Relaxed point defects in In2O3 (Ia-3)

Each is one defect in a periodic cell, named by the atoms that it adds and removes. Nearby atoms may have rearranged, and its site needn't be the most stable one. Unless it was free, the lattice is the bulk crystal's, which may come from another functional.

One interstitial Ag atom (AgIn32O48, charge +1), loosely relaxed in r2SCAN:
81
Lattice="0 0 -10.1578 0 10.1578 0 10.1578 0 0" pbc="T T T"
O 3.697 1.361 -9.246
O 6.497 3.749 -9.196
O 1.421 6.417 -9.193
O 8.705 8.795 -9.179
Ag 1.365 1.358 -8.803
O 9.139 1.436 -8.813
O 0.922 3.696 -8.806
O 3.732 4.123 -8.771
O 6.052 6.512 -8.821
O 4.137 8.71 -8.801
O 6.418 0.971 -8.743
O 8.807 6.041 -8.736
O 1.351 9.136 -8.727
In 5.076 2.539 -7.976
In 10.144 7.595 -7.947
In 7.948 0.006 -7.612
In 2.188 5.076 -7.625
In 7.251 5.088 -7.627
In 3.007 10.004 -7.498
In 5.111 7.584 -7.256
In 10.008 2.661 -7.158
O 1.359 0.92 -6.467
O 3.732 6.029 -6.517
O 6.424 9.186 -6.504
O 4.122 1.391 -6.434
O 6.03 3.645 -6.431
O 8.755 4.19 -6.44
O 0.968 6.495 -6.414
O 9.184 8.744 -6.424
O 8.71 1.36 -6.027
O 1.393 3.73 -6.043
O 6.508 6.411 -6.04
O 3.726 8.752 -5.971
In 2.539 2.187 -5.088
In 7.587 2.907 -5.053
In 5.074 5.073 -5.09
In 10.157 5.102 -5.05
In 2.536 7.249 -5.074
In 7.622 7.958 -5.08
In 5.115 10.156 -5.061
In 10.145 10.152 -5.064
O 6.512 1.342 -4.113
O 3.647 3.731 -4.134
O 8.726 6.427 -4.105
O 1.428 8.807 -4.123
O 4.124 6.506 -3.751
O 3.75 0.967 -3.668
O 0.971 1.421 -3.746
O 9.187 3.66 -3.739
O 6.413 4.123 -3.656
O 1.343 6.05 -3.652
O 6.06 8.725 -3.736
O 8.818 9.189 -3.644
In 5.09 2.536 -2.914
In 10.156 7.608 -2.907
In 2.908 5.11 -2.578
In 2.217 10.144 -2.569
In 7.257 10.154 -2.555
In 7.96 5.084 -2.542
In 0.007 2.552 -2.216
In 5.083 7.622 -2.205
O 8.795 0.984 -1.459
O 1.361 4.137 -1.454
O 6.041 1.426 -1.356
O 4.191 3.724 -1.411
O 6.427 6.06 -1.438
O 0.985 8.704 -1.369
O 3.739 9.183 -1.42
O 9.19 6.519 -1.346
O 1.435 1.35 -1.026
O 8.745 3.739 -0.98
O 3.661 6.424 -0.977
O 6.518 8.818 -0.973
In 2.662 3.009 -0.156
In 10.002 10.002 -0.163
In 7.596 2.216 -0.02
In 5.104 5.113 -0.008
In 10.152 5.099 -0.019
In 7.61 7.258 -0.009
In 2.552 7.947 0.001
In 5.097 10.146 -0.011

One interstitial Ag atom (AgIn32O48, charge +3, atomic moments summing to 1.8 μB), loosely relaxed in r2SCAN:
81
Lattice="0 0 -10.1578 0 10.1578 0 10.1578 0 0" pbc="T T T"
O 3.562 1.337 -9.195
O 6.494 3.746 -9.183
O 1.421 6.426 -9.168
O 8.693 8.77 -9.156
Ag 1.269 1.269 -8.894
O 9.215 1.395 -8.823
O 0.967 3.557 -8.826
O 3.736 4.114 -8.763
O 6.057 6.51 -8.815
O 4.123 8.717 -8.796
O 1.341 9.218 -8.768
O 6.427 0.995 -8.744
O 8.827 6.008 -8.74
In 5.08 2.565 -7.941
In 10.117 7.57 -7.924
In 2.222 5.078 -7.6
In 7.247 5.096 -7.615
In 7.938 10.148 -7.592
In 3.043 9.999 -7.468
In 5.121 7.581 -7.249
In 9.998 2.696 -7.122
O 1.339 0.967 -6.605
O 3.749 6.033 -6.509
O 6.421 9.194 -6.501
O 4.115 1.401 -6.427
O 6.035 3.655 -6.414
O 8.754 4.205 -6.43
O 0.982 6.493 -6.418
O 9.194 8.753 -6.42
O 8.718 1.367 -6.041
O 1.402 3.736 -6.049
O 6.518 6.421 -6.038
O 3.734 8.754 -5.959
In 10.133 0.003 -5.064
In 2.564 2.222 -5.085
In 5.095 5.094 -5.07
In 2.55 7.246 -5.067
In 7.618 7.96 -5.069
In 5.119 0 -5.048
In 7.582 2.914 -5.042
In 0.002 5.115 -5.044
O 1.424 8.826 -4.156
O 6.51 1.348 -4.108
O 3.655 3.749 -4.129
O 8.727 6.43 -4.105
O 3.746 0.981 -3.67
O 0.996 1.42 -3.737
O 9.194 3.663 -3.743
O 1.349 6.056 -3.653
O 4.127 6.517 -3.742
O 6.058 8.726 -3.733
O 6.422 4.126 -3.646
O 8.823 9.204 -3.633
In 5.097 2.549 -2.918
In 10.155 7.599 -2.935
In 2.915 5.121 -2.581
In 2.241 10.116 -2.593
In 7.229 10.154 -2.565
In 7.961 5.095 -2.545
In 10.149 2.571 -2.226
In 5.096 7.617 -2.203
O 8.771 1.008 -1.472
O 4.206 3.733 -1.409
O 1.368 4.121 -1.446
O 6.431 6.058 -1.436
O 1.008 8.691 -1.393
O 3.745 9.194 -1.41
O 6.009 1.423 -1.337
O 9.206 6.53 -1.342
O 8.754 3.744 -0.97
O 3.664 6.42 -0.97
O 6.532 8.822 -0.959
O 1.396 1.339 -0.945
In 9.879 9.878 -0.286
In 2.697 3.039 -0.165
In 7.57 2.241 -0.048
In 0.004 5.099 -0.031
In 5.116 5.119 -0.005
In 7.601 7.228 -0.01
In 2.572 7.937 -0.015
In 5.101 10.132 -0.004

One interstitial Ag atom (AgIn32O48, charge +2, atomic moments summing to 0.9 μB), loosely relaxed in r2SCAN:
81
Lattice="0 0 -10.1578 0 10.1578 0 10.1578 0 0" pbc="T T T"
In 2.565 7.951 -10.152
O 3.596 1.351 -9.215
O 6.493 3.751 -9.19
O 1.419 6.42 -9.176
O 8.702 8.792 -9.181
Ag 1.255 1.306 -8.883
O 9.183 1.422 -8.806
O 0.936 3.602 -8.806
O 3.72 4.112 -8.783
O 6.055 6.515 -8.82
O 4.12 8.734 -8.781
O 6.423 0.99 -8.746
O 8.819 6.035 -8.732
O 1.343 9.196 -8.742
In 5.067 2.554 -7.963
In 10.136 7.594 -7.937
In 7.948 0.003 -7.602
In 2.205 5.071 -7.615
In 7.254 5.091 -7.621
In 3 10.019 -7.462
In 5.115 7.587 -7.255
In 10.03 2.66 -7.101
O 1.369 0.924 -6.475
O 3.742 6.03 -6.519
O 6.428 9.191 -6.504
O 4.134 1.395 -6.433
O 6.033 3.65 -6.427
O 8.763 4.191 -6.44
O 0.977 6.498 -6.419
O 9.185 8.747 -6.427
O 8.713 1.361 -6.029
O 1.408 3.741 -6.04
O 6.512 6.417 -6.042
O 3.733 8.754 -5.961
In 5.123 0.001 -5.054
In 2.551 2.194 -5.082
In 5.081 5.079 -5.085
In 2.546 7.248 -5.07
In 7.623 7.959 -5.075
In 10.153 10.147 -5.063
In 7.584 2.909 -5.048
In 0.002 5.112 -5.049
O 6.518 1.343 -4.105
O 3.65 3.739 -4.131
O 8.726 6.425 -4.105
O 1.435 8.806 -4.122
O 0.973 1.425 -3.762
O 3.76 0.971 -3.668
O 9.193 3.665 -3.741
O 6.419 4.123 -3.655
O 1.347 6.048 -3.655
O 4.127 6.509 -3.746
O 6.061 8.724 -3.735
O 8.824 9.191 -3.635
In 5.094 2.543 -2.917
In 0.001 7.594 -2.92
In 2.912 5.119 -2.579
In 2.229 10.144 -2.582
In 7.24 10.152 -2.559
In 7.961 5.086 -2.542
In 0.021 2.562 -2.228
In 5.086 7.624 -2.202
O 8.775 1 -1.47
O 4.202 3.729 -1.411
O 1.371 4.15 -1.435
O 6.427 6.06 -1.438
O 1.002 8.676 -1.378
O 3.739 9.187 -1.411
O 6.024 1.433 -1.34
O 9.196 6.518 -1.339
O 1.438 1.352 -1.062
O 8.755 3.737 -0.977
O 3.662 6.429 -0.967
O 6.515 8.827 -0.959
In 9.928 9.92 -0.275
In 2.676 2.999 -0.183
In 7.587 2.234 -0.032
In 5.107 5.119 -0.005
In 10.154 5.091 -0.014
In 7.602 7.247 -0.012
In 5.082 10.151 -0.004
